Relaxed surfaces of AlZnSc2Au4 (P-3m1)

Miller indices refer to the conventional cell with roughly a = 4.4 Å, c = 8.7 Å. A slab's termination, or an adsorbate's site, needn't be the most stable one. Unless it was free, the lattice is the bulk crystal's, which may come from another functional.

A (10-12) slab (8 Al, 32 Au, 16 Sc and 8 Zn atoms), relaxed in r2SCAN:
64
Lattice="4.4125 0 0 0 23.0776 0 0 0 26.3972" pbc="T T F"
Au 0 0.859 7.452
Au 2.206 2.732 7.688
Au 2.206 7.786 8.545
Zn 2.206 0.311 8.593
Au 2.206 19.287 8.621
Sc 0 21.193 8.638
Sc 0 9.568 8.698
Al 0 6.455 8.865
Al 0 17.989 8.885
Zn 2.206 12.817 9.117
Au 2.206 4.991 9.327
Sc 0 3.056 9.382
Au 2.206 16.496 9.363
Sc 0 14.782 9.45
Au 0 12.031 10.104
Au 2.206 10.099 10.265
Au 0 0.369 10.443
Au 2.206 21.521 10.379
Sc 2.206 7.281 11.238
Au 0 5.332 11.279
Au 0 16.905 11.363
Sc 2.206 18.804 11.384
Al 2.206 3.945 11.745
Zn 0 9.834 11.74
Al 2.206 15.439 11.738
Zn 0 21.218 11.863
Sc 2.206 0.609 12.249
Au 0 2.542 12.235
Sc 2.206 12.176 12.21
Au 0 14.045 12.214
Au 0 7.496 13.09
Au 2.206 9.45 13.147
Au 0 18.988 13.25
Au 2.206 20.942 13.308
Sc 0 4.751 14.148
Au 2.206 2.818 14.162
Au 2.206 14.394 14.184
Sc 0 16.263 14.187
Zn 2.206 7.221 14.534
Al 0 1.415 14.652
Al 0 12.999 14.659
Zn 2.206 18.604 14.658
Sc 0 9.634 15.013
Au 2.206 11.533 15.034
Au 2.206 0.029 15.119
Sc 0 21.157 15.159
Au 2.206 4.991 15.954
Au 0 6.917 16.018
Au 0 18.339 16.132
Au 2.206 16.407 16.293
Sc 2.206 13.656 16.947
Sc 2.206 2.304 17.015
Au 0 11.942 17.034
Au 0 0.37 17.07
Zn 0 15.621 17.28
Al 2.206 10.449 17.512
Al 2.206 21.984 17.532
Sc 2.206 18.871 17.699
Zn 0 5.049 17.804
Sc 2.206 7.245 17.759
Au 0 9.151 17.776
Au 0 20.653 17.852
Au 0 2.628 18.709
Au 2.206 4.502 18.945

A (10-12) slab (4 Al, 16 Au, 8 Sc and 4 Zn atoms), relaxed in r2SCAN with the first 12 atoms held:
32
Lattice="4.4125 0 0 0 11.5388 0 0 0 25.4058" pbc="T T F"
Au 0 5.345 11.304
Sc 2.206 7.285 11.319
Al 2.206 3.946 11.767
Zn 0 9.715 11.767
Sc 2.206 0.606 12.215
Au 0 2.546 12.23
Au 0 7.462 13.176
Au 2.206 9.437 13.221
Au 2.206 2.814 14.167
Sc 0 4.754 14.182
Al 0 1.415 14.63
Zn 2.206 7.184 14.63
Au 0 0.936 7.416
Au 2.206 2.797 7.679
Zn 2.206 0.339 8.505
Au 2.206 7.794 8.581
Sc 0 9.718 8.569
Al 0 6.507 8.898
Sc 0 3.101 9.375
Au 2.206 5.019 9.361
Au 2.206 10.028 10.308
Au 0 0.416 10.393
Sc 0 9.608 15.088
Au 2.206 11.529 15.063
Au 0 6.847 16.09
Au 2.206 4.908 16.223
Sc 2.206 2.167 16.937
Au 0 0.432 17.043
Zn 0 4.157 17.267
Al 2.206 10.509 17.547
Sc 2.206 7.39 17.649
Au 0 9.179 17.824

A (0001) slab (2 Al, 8 Au, 4 Sc and 2 Zn atoms), relaxed in r2SCAN with the first 8 atoms held:
16
Lattice="4.4125 0 0 -2.2062 3.8213 0 0 0 30.8272" pbc="T T F"
Au 0 2.548 11.785
Al 0 0 12.527
Au 2.206 1.274 13.269
Sc 0 2.548 14.732
Au 2.206 1.274 16.095
Zn 0 0 16.85
Au 0 2.548 17.604
Sc 2.206 1.274 18.967
Au 2.206 1.274 7.633
Zn 0 0 8.109
Au 0 2.548 8.944
Sc 2.206 1.274 10.343
Au 0 2.548 20.398
Al 0 0 21.27
Au 2.206 1.274 22.187
Sc 0 2.548 23.156

A (10-11) slab (6 Al, 24 Au, 12 Sc and 6 Zn atoms), relaxed in r2SCAN:
48
Lattice="4.4125 0 0 0 18.9037 0 0 0 25.3852" pbc="T T F"
Zn 0 5.261 8.029
Sc 2.206 1.279 8.15
Sc 0 10.735 8.128
Au 2.206 9.014 8.424
Au 0 18.491 8.477
Au 2.206 4.067 8.905
Al 0 7.745 9.031
Au 0 13.553 9.034
Al 2.206 17.325 9.21
Au 0 2.332 9.408
Au 2.206 11.762 9.359
Au 2.206 6.635 10.085
Au 0 16.123 10.08
Sc 2.206 14.336 10.621
Sc 0 4.861 10.752
Zn 0 11.785 10.941
Zn 2.206 2.35 10.971
Sc 0 0.004 11.219
Sc 2.206 9.417 11.167
Au 0 7.578 11.783
Au 2.206 17.024 11.846
Au 0 2.593 12.427
Au 2.206 12.042 12.379
Al 2.206 6.362 12.693
Al 0 15.814 12.693
Au 2.206 0.682 13.007
Au 0 10.131 12.958
Au 2.206 14.604 13.54
Au 0 5.146 13.602
Sc 2.206 3.307 14.219
Sc 0 12.72 14.166
Zn 0 0.939 14.444
Zn 2.206 10.374 14.414
Sc 0 7.863 14.633
Sc 2.206 17.291 14.765
Au 2.206 6.089 15.301
Au 0 15.504 15.305
Au 2.206 0.962 16.027
Au 0 10.392 15.977
Al 2.206 14.302 16.175
Al 0 4.979 16.355
Au 0 18.074 16.351
Au 2.206 8.657 16.48
Au 0 13.136 16.909
Au 2.206 3.71 16.961
Sc 2.206 11.445 17.235
Sc 0 1.989 17.257
Zn 0 7.463 17.356

A (10-13) slab (10 Al, 40 Au, 20 Sc and 10 Zn atoms), relaxed in r2SCAN:
80
Lattice="4.4125 0 0 0 28.7163 0 0 0 26.4039" pbc="T T F"
Zn 0 2.986 7.806
Au 0 0.143 8.409
Au 2.206 14.588 8.367
Sc 2.206 4.875 8.498
Au 0 9.541 8.502
Au 2.206 2.015 8.634
Al 2.206 8.2 8.552
Sc 0 19.206 8.581
Al 0 22.526 8.614
Au 2.206 23.864 8.591
Au 0 6.617 8.713
Au 0 16.363 8.755
Au 2.206 20.942 8.77
Sc 2.206 11.478 8.897
Sc 0 25.807 8.956
Zn 0 13.674 9.292
Zn 2.206 28.106 9.443
Au 0 11.444 10.628
Sc 2.206 16.273 10.606
Sc 0 1.806 10.652
Au 2.206 6.657 10.749
Au 2.206 25.802 10.693
Al 0 5.123 10.827
Au 0 21.046 10.836
Al 2.206 19.549 10.919
Au 2.206 3.687 11.078
Sc 0 8.518 11.084
Au 2.206 13.36 11.075
Au 0 18.09 11.124
Sc 2.206 22.901 11.192
Au 0 27.671 11.151
Zn 2.206 10.848 12.006
Zn 0 25.175 12.08
Sc 0 13.188 12.921
Au 2.206 8.361 12.968
Sc 2.206 27.535 13
Au 0 3.611 13.052
Au 2.206 17.966 13.093
Au 0 22.728 13.075
Al 2.206 2.154 13.202
Al 0 16.512 13.202
Au 0 10.296 13.329
Au 2.206 15.059 13.311
Au 0 0.697 13.352
Sc 2.206 5.489 13.404
Au 2.206 24.663 13.435
Sc 0 19.836 13.483
Zn 0 7.85 14.324
Zn 2.206 22.176 14.397
Sc 2.206 10.124 15.212
Au 2.206 0.621 15.326
Au 0 5.353 15.253
Au 0 14.934 15.279
Au 2.206 19.664 15.329
Sc 0 24.507 15.32
Al 2.206 13.475 15.485
Au 0 11.978 15.568
Al 0 27.901 15.577
Au 2.206 7.222 15.711
Au 2.206 26.367 15.654
Sc 0 2.502 15.751
Sc 2.206 16.751 15.797
Au 0 21.581 15.776
Zn 2.206 4.919 16.961
Zn 0 19.351 17.112
Sc 0 7.217 17.447
Sc 2.206 21.547 17.507
Au 2.206 12.082 17.634
Au 0 16.661 17.649
Au 0 26.407 17.691
Au 2.206 2.293 17.77
Au 2.206 9.161 17.813
Al 0 10.498 17.79
Sc 0 13.818 17.823
Au 0 23.483 17.902
Al 2.206 24.824 17.852
Sc 2.206 28.149 17.906
Au 0 4.166 17.995
Au 2.206 18.436 18.037
Zn 0 1.323 18.598

A (01-12) slab (4 Al, 16 Au, 8 Sc and 4 Zn atoms), relaxed in r2SCAN:
32
Lattice="4.4125 0 0 0 11.5388 0 0 0 26.323" pbc="T T F"
Au 2.206 6.968 7.723
Au 2.206 1.873 8.449
Sc 0 0.126 8.638
Zn 0 3.205 8.749
Al 2.206 9.12 8.864
Au 2.206 4.64 9.256
Sc 0 6.535 9.403
Au 0 9.273 10.201
Au 2.206 11.234 10.366
Sc 2.206 2.477 11.183
Au 0 4.365 11.23
Zn 2.206 5.734 11.738
Al 0 11.487 11.804
Au 0 7.191 12.168
Sc 2.206 9.035 12.27
Au 0 2.247 13.076
Au 2.206 0.284 13.247
Sc 0 5.034 14.053
Au 2.206 6.879 14.155
Al 2.206 2.583 14.519
Zn 0 8.336 14.585
Sc 0 0.054 15.14
Au 2.206 9.704 15.093
Au 0 2.836 15.957
Au 2.206 4.797 16.122
Sc 2.206 7.534 16.92
Au 0 9.43 17.067
Al 0 4.95 17.459
Zn 2.206 10.865 17.574
Sc 2.206 2.405 17.685
Au 0 0.658 17.874
Au 0 7.102 18.6

A (10-10) slab (6 Al, 24 Au, 12 Sc and 6 Zn atoms), relaxed in r2SCAN:
48
Lattice="8.6449 0 0 0 8.8249 0 0 0 26.3639" pbc="T T F"
Zn 5.886 0.006 7.447
Al 8.556 0.022 7.605
Au 5.064 2.146 8.768
Au 7.881 2.175 8.816
Au 5.059 6.688 8.75
Au 7.871 6.673 8.799
Sc 2.141 2.189 8.928
Sc 2.135 6.636 8.88
Au 3.593 4.422 9.773
Au 0.701 4.425 9.865
Sc 6.435 4.419 9.918
Au 3.599 8.819 9.972
Sc 6.451 0.005 10.123
Au 0.811 8.816 10.114
Al 0.008 2.235 11.301
Zn 4.276 2.233 11.296
Zn 4.334 6.587 11.279
Al 8.602 6.585 11.279
Sc 2.193 4.406 12.421
Au 5.067 4.394 12.5
Au 7.878 4.391 12.521
Sc 2.223 0.014 12.559
Au 5.076 0.017 12.557
Au 7.909 0.017 12.574
Au 0.766 2.228 13.843
Au 0.736 6.601 13.79
Au 3.569 6.602 13.806
Sc 6.422 6.605 13.804
Au 3.578 2.225 13.864
Sc 6.452 2.212 13.943
Al 0.043 0.033 15.085
Zn 4.311 0.032 15.085
Zn 4.369 4.386 15.068
Al 8.637 4.383 15.063
Sc 2.194 6.613 16.24
Au 7.834 6.627 16.25
Sc 2.21 2.2 16.446
Au 5.046 6.624 16.392
Au 7.944 2.194 16.499
Au 5.052 2.197 16.591
Sc 6.504 4.429 17.436
Au 0.764 4.443 17.548
Sc 6.51 8.807 17.484
Au 3.581 4.473 17.596
Au 0.774 8.77 17.565
Au 3.586 8.756 17.614
Al 0.089 6.597 18.759
Zn 2.759 6.612 18.916

A (11-20) slab (5 Al, 20 Au, 10 Sc and 5 Zn atoms), relaxed in r2SCAN:
40
Lattice="7.6426 0 0 0 8.6449 0 0 0 23.7249" pbc="T T F"
Al 0 0 7.433
Zn 0 4.322 7.425
Au 5.126 0.736 7.491
Au 5.098 3.582 7.462
Au 2.545 5.063 7.462
Au 2.517 7.909 7.491
Sc 2.605 2.146 7.561
Sc 5.037 6.499 7.561
Al 3.821 0 9.635
Sc 6.349 2.187 9.609
Sc 1.293 6.458 9.609
Au 1.246 0.768 9.7
Au 1.265 3.566 9.676
Zn 3.821 4.322 9.657
Au 6.378 5.079 9.676
Au 6.396 7.877 9.7
Al 0 0 11.862
Au 5.099 0.742 11.862
Sc 2.568 2.198 11.862
Au 5.098 3.552 11.862
Zn 0 4.322 11.862
Au 2.545 5.093 11.862
Sc 5.075 6.447 11.862
Au 2.543 7.903 11.862
Au 1.246 0.768 14.025
Au 1.265 3.566 14.049
Au 6.378 5.079 14.049
Au 6.396 7.877 14.025
Al 3.821 0 14.09
Sc 6.349 2.187 14.116
Zn 3.821 4.322 14.068
Sc 1.293 6.458 14.116
Au 5.126 0.736 16.234
Sc 2.605 2.146 16.164
Sc 5.037 6.499 16.164
Au 2.517 7.909 16.234
Al 0 0 16.292
Au 5.098 3.582 16.263
Zn 0 4.322 16.3
Au 2.545 5.063 16.263

A (11-21) slab (10 Al, 40 Au, 20 Sc and 10 Zn atoms), relaxed in r2SCAN:
80
Lattice="9.7059 0 0 3.688 14.0507 0 0 0 25.5886" pbc="T T F"
Zn 5.446 2.253 7.64
Au 2.578 6.682 7.831
Au 9.128 13.712 7.875
Sc 4.747 4.981 8.216
Au 8.037 0.814 8.369
Au 5.09 7.841 8.381
Sc 11.283 12.014 8.353
Al 7.684 3.39 8.455
Al 4.821 10.405 8.568
Au 4.254 12.915 8.745
Au 7.363 5.947 8.766
Sc 0.888 1.725 9.124
Sc 7.609 8.774 9.187
Au 9.878 7.04 9.333
Au 3.484 2.828 9.45
Zn 1.76 4.843 9.444
Au 6.771 14.01 9.373
Zn 8.382 11.821 9.471
Au 10.155 9.872 9.655
Sc 2.746 8.12 10.135
Sc 5.727 1.004 10.24
Au 5.966 3.915 10.504
Au 2.979 10.922 10.499
Al 5.716 6.62 10.674
Al 12.387 13.664 10.661
Au 8.353 2.26 10.899
Au 5.366 9.254 10.967
Sc 8.657 5.12 11.143
Sc 5.637 12.13 11.191
Au 1.183 3.28 11.504
Zn 2.878 1.247 11.641
Au 7.884 10.303 11.601
Zn 9.54 8.233 11.704
Au 11.206 6.17 11.897
Au 8.186 13.173 11.93
Sc 3.729 4.379 12.162
Sc 10.444 11.396 12.213
Au 4.003 7.255 12.627
Au 7.027 0.22 12.652
Al 6.691 2.855 12.782
Al 3.693 9.907 12.806
Au 3.358 12.542 12.937
Au 6.382 5.507 12.961
Sc 9.647 1.366 13.376
Sc 6.656 8.383 13.427
Au 8.885 6.592 13.692
Au 5.887 13.639 13.659
Zn 10.551 4.529 13.885
Zn 7.507 11.515 13.948
Au 2.501 2.459 13.987
Au 9.202 9.482 14.085
Sc 4.748 0.632 14.398
Sc 11.434 7.642 14.446
Au 5.019 3.508 14.621
Au 11.737 10.502 14.689
Al 4.669 6.142 14.914
Al 11.391 13.149 14.927
Au 7.406 1.84 15.09
Au 4.419 8.847 15.084
Sc 4.658 11.758 15.349
Sc 7.639 4.642 15.454
Au 9.936 2.89 15.934
Zn 2.003 0.94 16.117
Zn 8.625 7.919 16.144
Au 6.901 9.934 16.139
Au 7.302 12.802 16.215
Au 10.213 5.722 16.255
Sc 2.776 3.988 16.402
Sc 9.497 11.037 16.465
Au 3.022 6.815 16.823
Au 9.819 13.898 16.843
Al 5.564 2.357 17.021
Al 2.701 9.372 17.134
Sc 8.808 0.748 17.235
Au 5.295 4.921 17.207
Au 12.054 11.948 17.219
Sc 5.638 7.781 17.372
Au 4.945 13.101 17.714
Au 7.807 6.08 17.758
Zn 4.939 10.509 17.948

A (01-11) slab (6 Al, 24 Au, 12 Sc and 6 Zn atoms), relaxed in r2SCAN with the first 18 atoms held:
48
Lattice="8.8249 0 0 -2.2062 9.4518 0 0 0 25.3852" pbc="T T F"
Au 2.206 5.838 10.945
Au 6.619 5.838 10.945
Au 0 1.381 11.522
Au 4.412 1.381 11.522
Zn 0 7.043 11.805
Zn 4.412 7.043 11.805
Au 2.206 3.254 12.087
Au 6.619 3.254 12.087
Au 2.206 8.249 12.665
Au 6.619 8.249 12.665
Sc 2.206 0.558 13.279
Sc 6.619 0.558 13.279
Al 0 3.09 13.553
Al 4.412 3.09 13.553
Sc 2.206 5.622 13.826
Sc 6.619 5.622 13.826
Au 0 7.383 14.44
Au 4.412 7.383 14.44
Au 0.005 4.38 7.752
Au 4.409 9.298 8.334
Au 0.036 9.404 8.295
Au 4.383 2.625 8.482
Zn 2.498 4.637 8.54
Au -0.023 1.733 8.633
Zn 6.335 4.574 8.56
Au 4.411 6.638 9.139
Au 0.018 6.789 9.183
Sc 2.204 8.476 9.814
Sc 6.639 8.481 9.782
Al 6.495 1.843 9.856
Al 2.298 1.869 9.873
Sc -0.006 4.091 10.404
Sc 4.414 4.182 10.618
Au 6.623 2.871 15.016
Au 2.196 2.967 15.081
Zn 6.612 8.785 15.137
Zn 2.211 8.551 15.408
Au -0.105 4.742 15.779
Au 4.52 4.74 15.783
Au 2.208 0.319 16.284
Au 6.611 0.304 16.324
Sc 4.412 1.945 16.508
Sc -0.006 1.945 16.574
Al 2.206 4.916 16.919
Al 6.62 5.601 16.906
Sc 4.045 7.143 17.192
Sc 0.37 7.158 17.18
Au 6.618 8.163 17.589

A (01-13) slab (10 Al, 40 Au, 20 Sc and 10 Zn atoms), relaxed in r2SCAN:
80
Lattice="4.4125 0 0 0 28.7163 0 0 0 26.4039" pbc="T T F"
Al 0 28.426 7.887
Au 2.206 16.862 8.429
Au 0 2.494 8.487
Au 2.206 7.364 8.504
Zn 0 8.708 8.534
Au 0 21.695 8.455
Zn 2.206 23.045 8.495
Sc 2.206 26.388 8.5
Sc 0 12.026 8.598
Au 2.206 0.588 8.696
Au 2.206 10.302 8.683
Au 0 24.611 8.652
Sc 0 5.517 8.932
Au 0 14.978 8.862
Sc 2.206 19.832 8.902
Al 2.206 3.199 9.453
Al 0 17.553 9.502
Au 2.206 5.504 10.721
Sc 2.206 15.085 10.681
Au 0 19.874 10.672
Au 2.206 24.662 10.713
Zn 0 26.254 10.691
Sc 0 0.805 10.782
Au 0 10.254 10.775
Zn 2.206 11.745 10.891
Sc 2.206 8.42 11.046
Sc 0 22.819 10.983
Au 0 13.228 11.086
Au 2.206 27.624 11.057
Au 0 3.664 11.213
Au 2.206 18.004 11.202
Al 0 6.135 12.11
Al 2.206 20.467 12.092
Au 2.206 22.968 12.944
Au 0 8.573 13.025
Au 2.206 13.364 13.022
Sc 0 18.102 13.025
Au 0 27.692 13
Sc 2.206 3.737 13.066
Zn 2.206 0.448 13.202
Zn 0 14.807 13.202
Sc 2.206 25.876 13.338
Au 0 1.922 13.404
Sc 0 11.512 13.379
Au 2.206 16.249 13.382
Au 0 21.04 13.379
Au 2.206 6.645 13.46
Al 2.206 9.146 14.312
Al 0 23.478 14.294
Au 2.206 11.609 15.202
Au 0 25.949 15.191
Au 2.206 1.989 15.347
Au 0 16.385 15.317
Sc 0 6.795 15.421
Sc 2.206 21.193 15.358
Zn 2.206 17.869 15.513
Sc 0 0.092 15.622
Au 0 19.36 15.629
Zn 0 3.359 15.713
Au 2.206 4.951 15.691
Au 0 9.74 15.732
Sc 2.206 14.528 15.723
Au 2.206 24.109 15.683
Al 0 12.06 16.902
Al 2.206 26.414 16.951
Sc 2.206 9.782 17.502
Au 0 14.636 17.542
Sc 0 24.096 17.472
Au 2.206 0.309 17.707
Au 2.206 19.311 17.72
Au 0 5.002 17.752
Sc 0 17.587 17.806
Sc 2.206 3.225 17.903
Zn 2.206 6.569 17.909
Au 0 7.918 17.949
Zn 0 20.905 17.87
Au 2.206 22.249 17.9
Au 0 27.12 17.917
Au 2.206 12.751 17.975
Al 0 1.187 18.516

A (11-22) slab (12 Al, 48 Au, 24 Sc and 12 Zn atoms), relaxed in r2SCAN with the first 36 atoms held:
96
Lattice="9.7059 0 0 0 15.2852 0 0 0 26.6904" pbc="T T F"
Zn 1.844 0 11.38
Al 6.697 3.821 11.38
Zn 1.844 7.643 11.38
Al 6.697 11.464 11.38
Au 2.516 5.095 11.723
Au 7.358 6.369 11.717
Au 2.516 12.738 11.723
Au 7.358 14.011 11.717
Sc 3.73 2.548 12.343
Sc 3.73 10.19 12.343
Sc 8.661 1.274 12.383
Sc 8.661 8.916 12.383
Au 5.033 5.095 13.008
Au 0.169 6.369 13.002
Au 5.033 12.738 13.008
Au 0.169 14.011 13.002
Al 5.694 0 13.345
Zn 0.841 3.821 13.345
Al 5.694 7.643 13.345
Zn 0.841 11.464 13.345
Au 1.513 1.274 13.688
Au 6.355 2.548 13.683
Au 1.513 8.916 13.688
Au 6.355 10.19 13.683
Sc 7.658 5.095 14.348
Sc 2.727 6.369 14.308
Sc 7.658 12.738 14.348
Sc 2.727 14.011 14.308
Au 4.03 1.274 14.973
Au 8.872 2.548 14.967
Au 4.03 8.916 14.973
Au 8.872 10.19 14.967
Zn 9.544 0 15.31
Al 4.691 3.821 15.31
Zn 9.544 7.643 15.31
Al 4.691 11.464 15.31
Al 9.636 3.762 7.826
Zn 5.02 15.277 7.876
Au 4.433 5.039 7.988
Au 4.418 12.759 7.979
Au 9.299 6.293 8.058
Au 9.265 14.044 8.063
Sc 0.879 1.136 8.603
Sc 5.657 2.66 8.638
Sc 0.824 8.791 8.701
Sc 5.622 10.284 8.685
Zn 2.464 3.654 8.893
Au 6.994 5.079 9.103
Au 2.206 6.346 9.071
Au 7.016 12.691 9.098
Au 2.155 13.972 9.066
Al 7.404 0.078 9.164
Zn 2.771 11.344 9.337
Al 7.648 7.69 9.375
Au 3.469 1.258 9.617
Au 8.31 2.499 9.627
Au 3.48 8.847 9.604
Au 8.311 10.186 9.637
Sc 4.76 6.357 10.368
Sc 9.638 12.698 10.426
Sc 4.73 13.964 10.441
Sc 9.647 5.139 10.514
Au 1.165 2.58 11.013
Au 5.986 1.261 11.08
Au 5.985 8.891 11.06
Au 1.142 10.192 11.051
Au 5.415 6.386 15.62
Au 0.531 12.739 15.632
Au 5.41 14.028 15.617
Au 0.523 5.049 15.7
Sc 6.642 1.338 16.246
Sc 1.757 2.516 16.168
Sc 6.656 8.91 16.319
Sc 1.742 10.217 16.266
Au 7.935 6.436 17.038
Au 3.056 12.711 17.006
Au 3.123 5.168 17.115
Au 7.898 14.07 17.145
Al 3.823 7.638 17.311
Zn 8.642 11.567 17.379
Al 3.862 15.157 17.499
Au 9.229 1.319 17.583
Au 4.427 2.586 17.581
Au 4.375 10.208 17.61
Au 9.208 8.969 17.658
Zn 8.919 4.085 17.914
Sc 5.87 4.958 17.974
Sc 0.886 14.156 17.968
Sc 0.806 6.528 18.091
Sc 5.682 12.652 18.07
Au 2.121 1.347 18.609
Au 7.025 2.553 18.708
Au 2.102 8.919 18.661
Au 6.926 10.225 18.719
Zn 6.188 0.084 18.785
Al 1.725 3.881 18.827

A (20-21) slab (6 Al, 24 Au, 12 Sc and 6 Zn atoms), relaxed in r2SCAN with the first 20 atoms held:
48
Lattice="4.4125 0 0 2.2062 17.7071 0 0 0 27.1726" pbc="T T F"
Au 2.206 15.883 11.332
Au 4.412 11.375 11.64
Sc 4.412 1.054 11.968
Al 2.206 7.617 12.114
Sc 4.412 14.18 12.26
Au 4.412 3.858 12.588
Au 4.412 17.057 12.896
Zn 2.206 11.837 13.047
Au 4.412 6.617 13.198
Au 2.206 2.109 13.506
Sc 4.412 9.495 13.834
Al 2.206 16.058 13.98
Sc 2.206 4.914 14.126
Au 4.412 12.299 14.454
Au 2.206 7.791 14.762
Zn 4.412 2.571 14.913
Au 4.412 15.058 15.063
Au 2.206 10.551 15.372
Sc 2.206 0.229 15.699
Al 4.412 6.792 15.845
Zn 4.412 6.352 7.852
Al 4.412 9.054 8.484
Sc 2.206 1.858 8.686
Au 2.206 7.715 8.768
Au 2.206 4.877 8.859
Zn 4.412 11.884 9.128
Au 4.412 0.246 9.329
Au 4.412 3.128 9.661
Sc 2.206 10.237 10.11
Al 4.412 16.886 10.252
Sc 4.412 5.795 10.488
Au 2.206 13.077 10.605
Au 4.413 8.587 11.082
Zn 2.206 3.512 11.198
Sc 2.206 13.342 16.026
Au 2.206 2.992 16.429
Au 2.206 16.287 16.599
Zn 4.413 11.097 16.75
Au 2.206 5.787 16.974
Au 4.413 1.289 17.137
Sc 4.413 4.185 17.62
Sc 2.206 8.641 17.595
Al 4.413 15.297 17.71
Au 2.206 11.418 18.29
Au 4.413 7.057 18.363
Au 2.206 14.288 18.643
Au 4.413 9.726 18.97
Sc 4.413 12.662 19.314
